Relaxed surfaces of P3Sc3SLi2 (P3m1)

Miller indices refer to the conventional cell with roughly a = 3.8 Å, c = 37.7 Å. A slab's termination, or an adsorbate's site, needn't be the most stable one. Unless it was free, the lattice is the bulk crystal's, which may come from another functional.

A (0001) slab (6 Li, 9 P, 3 S and 9 Sc atoms), relaxed in r2SCAN with the first 19 atoms held:
27
Lattice="3.81 0 0 -1.905 3.2996 0 0 0 50.8998" pbc="T T F"
Sc 0 0 12.935
P 0 2.2 14.487
Sc 1.905 1.1 15.99
P 0 0 17.524
Sc 0 2.2 19.04
P 1.905 1.1 20.566
Sc 0 0 22.088
P 0 2.2 23.61
Sc 1.905 1.1 25.129
P 0 0 26.654
Sc 0 2.2 28.158
P 1.905 1.1 29.696
Sc 0 0 31.165
P 0 2.2 32.746
Sc 1.905 1.1 34.159
S 0 0 35.76
Li 0 2.2 36.694
Li 0 0 38.343
S 0 2.2 39.123
Li 1.905 1.1 7.451
P 0 0 8.423
Sc 0 2.2 9.854
P 1.905 1.1 11.458
Li 1.905 1.1 40.025
Li 0 2.2 41.621
S 1.905 1.1 42.509
Li 0 0 43.289

A (0001) slab (6 Li, 9 P, 3 S and 9 Sc atoms), relaxed in r2SCAN with the first 19 atoms held:
27
Lattice="3.81 0 0 -1.905 3.2996 0 0 0 50.8689" pbc="T T F"
P 0 0 11.761
Sc 0 2.2 13.194
P 1.905 1.1 14.799
Sc 0 0 16.277
P 0 2.2 17.829
Sc 1.905 1.1 19.332
P 0 0 20.866
Sc 0 2.2 22.382
P 1.905 1.1 23.908
Sc 0 0 25.43
P 0 2.2 26.952
Sc 1.905 1.1 28.471
P 0 0 29.996
Sc 0 2.2 31.5
P 1.905 1.1 33.038
Sc 0 0 34.507
P 0 2.2 36.088
Sc 1.905 1.1 37.501
S 0 0 39.102
Li 0 2.2 7.481
S 1.905 1.1 8.23
Li 0 0 9.125
Li 1.905 1.1 10.722
Li 0 2.2 39.963
Li 0 0 41.586
S 0 2.2 42.476
Li 1.905 1.1 43.231
